Relaxed structures: Fe2CoGe

In Fe2CoGe, one Co atom in 8 was replaced by Be, Sc or Zr. All runs used one cell of 32 atoms, in which the atoms and the lattice relaxed.

Be substituting for Co in Fe2CoGe (F-43m), 1 in 8, spin-polarized, relaxed in r2SCAN:
{"group": "F-43m", "cell": {"a": 11.383}, "sites": [["Be", "4d", 0.25, 0.25, 0.75], ["Co", "4c", 0.25, 0.25, 0.25], ["Co", "24f", 0, 0, 0.2496], ["Fe", "4a", 0, 0, 0], ["Fe", "4b", 0, 0, 0.5], ["Fe", "16e", 0.1241, 0.1241, 0.6241], ["Fe", "16e", 0.1252, 0.1252, 0.1252], ["Fe", "24g", 0.0039, 0.25, 0.75], ["Ge", "16e", 0.1236, 0.1236, 0.8764], ["Ge", "16e", 0.1265, 0.1265, 0.3735]]}

Be substituting for Co in Fe2CoGe (F-43m), 1 in 8, spin-polarized, relaxed in PBEsol:
{"group": "F-43m", "cell": {"a": 11.251}, "sites": [["Be", "4d", 0.25, 0.25, 0.75], ["Co", "4c", 0.25, 0.25, 0.25], ["Co", "24f", 0, 0, 0.2502], ["Fe", "4a", 0, 0, 0], ["Fe", "4b", 0, 0, 0.5], ["Fe", "16e", 0.1251, 0.1251, 0.1251], ["Fe", "16e", 0.127, 0.127, 0.627], ["Fe", "24g", 0.002, 0.25, 0.75], ["Ge", "16e", 0.1246, 0.1246, 0.8754], ["Ge", "16e", 0.1247, 0.1247, 0.3753]]}

Be substituting for Co in Fe2CoGe (F-43m), 1 in 8, spin-polarized, relaxed in r2SCAN+rVV10:
{"group": "F-43m", "cell": {"a": 11.344}, "sites": [["Be", "4d", 0.25, 0.25, 0.75], ["Co", "4c", 0.25, 0.25, 0.25], ["Co", "24f", 0, 0, 0.2495], ["Fe", "4a", 0, 0, 0], ["Fe", "4b", 0, 0, 0.5], ["Fe", "16e", 0.1241, 0.1241, 0.6241], ["Fe", "16e", 0.1252, 0.1252, 0.1252], ["Fe", "24g", 0.0037, 0.25, 0.75], ["Ge", "16e", 0.1237, 0.1237, 0.8763], ["Ge", "16e", 0.1263, 0.1263, 0.3737]]}

Sc substituting for Co in Fe2CoGe (F-43m), 1 in 8, spin-polarized, relaxed in r2SCAN:
{"group": "F-43m", "cell": {"a": 11.509}, "sites": [["Co", "4c", 0.25, 0.25, 0.25], ["Co", "24f", 0, 0, 0.2533], ["Fe", "4a", 0, 0, 0], ["Fe", "4b", 0, 0, 0.5], ["Fe", "16e", 0.1206, 0.1206, 0.6206], ["Fe", "16e", 0.1253, 0.1253, 0.1253], ["Fe", "24g", 0.002, 0.25, 0.75], ["Ge", "16e", 0.1176, 0.1176, 0.8824], ["Ge", "16e", 0.127, 0.127, 0.373], ["Sc", "4d", 0.25, 0.25, 0.75]]}

Sc substituting for Co in Fe2CoGe (F-43m), 1 in 8, spin-polarized, relaxed in PBEsol:
{"group": "F-43m", "cell": {"a": 11.369}, "sites": [["Co", "4c", 0.25, 0.25, 0.25], ["Co", "24f", 0, 0, 0.2521], ["Fe", "4a", 0, 0, 0], ["Fe", "4b", 0, 0, 0.5], ["Fe", "16e", 0.1211, 0.1211, 0.6211], ["Fe", "16e", 0.1255, 0.1255, 0.1255], ["Fe", "24g", 0.0005, 0.25, 0.75], ["Ge", "16e", 0.1186, 0.1186, 0.8814], ["Ge", "16e", 0.1258, 0.1258, 0.3742], ["Sc", "4d", 0.25, 0.25, 0.75]]}

Sc substituting for Co in Fe2CoGe (F-43m), 1 in 8, spin-polarized, relaxed in r2SCAN+rVV10:
{"group": "F-43m", "cell": {"a": 11.46}, "sites": [["Co", "4c", 0.25, 0.25, 0.25], ["Co", "24f", 0, 0, 0.2531], ["Fe", "4a", 0, 0, 0], ["Fe", "4b", 0, 0, 0.5], ["Fe", "16e", 0.1208, 0.1208, 0.6208], ["Fe", "16e", 0.1254, 0.1254, 0.1254], ["Fe", "24g", 0.0018, 0.25, 0.75], ["Ge", "16e", 0.1179, 0.1179, 0.8821], ["Ge", "16e", 0.1268, 0.1268, 0.3732], ["Sc", "4d", 0.25, 0.25, 0.75]]}

Zr substituting for Co in Fe2CoGe (F-43m), 1 in 8, spin-polarized, relaxed in r2SCAN:
{"group": "F-43m", "cell": {"a": 11.545}, "sites": [["Co", "4c", 0.25, 0.25, 0.25], ["Co", "24f", 0, 0, 0.2538], ["Fe", "4a", 0, 0, 0], ["Fe", "4b", 0, 0, 0.5], ["Fe", "16e", 0.1193, 0.1193, 0.6193], ["Fe", "16e", 0.1255, 0.1255, 0.1255], ["Fe", "24g", 0.0024, 0.25, 0.75], ["Ge", "16e", 0.1161, 0.1161, 0.8839], ["Ge", "16e", 0.1271, 0.1271, 0.3729], ["Zr", "4d", 0.25, 0.25, 0.75]]}

Zr substituting for Co in Fe2CoGe (F-43m), 1 in 8, spin-polarized, relaxed in PBEsol:
{"group": "F-43m", "cell": {"a": 11.401}, "sites": [["Co", "4c", 0.25, 0.25, 0.25], ["Co", "24f", 0, 0, 0.2524], ["Fe", "4a", 0, 0, 0], ["Fe", "4b", 0, 0, 0.5], ["Fe", "16e", 0.1199, 0.1199, 0.6199], ["Fe", "16e", 0.1258, 0.1258, 0.1258], ["Fe", "24g", 0.0003, 0.25, 0.75], ["Ge", "16e", 0.117, 0.117, 0.883], ["Ge", "16e", 0.1259, 0.1259, 0.3741], ["Zr", "4d", 0.25, 0.25, 0.75]]}

Zr substituting for Co in Fe2CoGe (F-43m), 1 in 8, spin-polarized, relaxed in r2SCAN+rVV10:
{"group": "F-43m", "cell": {"a": 11.499}, "sites": [["Co", "4c", 0.25, 0.25, 0.25], ["Co", "24f", 0, 0, 0.2536], ["Fe", "4a", 0, 0, 0], ["Fe", "4b", 0, 0, 0.5], ["Fe", "16e", 0.1194, 0.1194, 0.6194], ["Fe", "16e", 0.1255, 0.1255, 0.1255], ["Fe", "24g", 0.0022, 0.25, 0.75], ["Ge", "16e", 0.1163, 0.1163, 0.8837], ["Ge", "16e", 0.1268, 0.1268, 0.3732], ["Zr", "4d", 0.25, 0.25, 0.75]]}
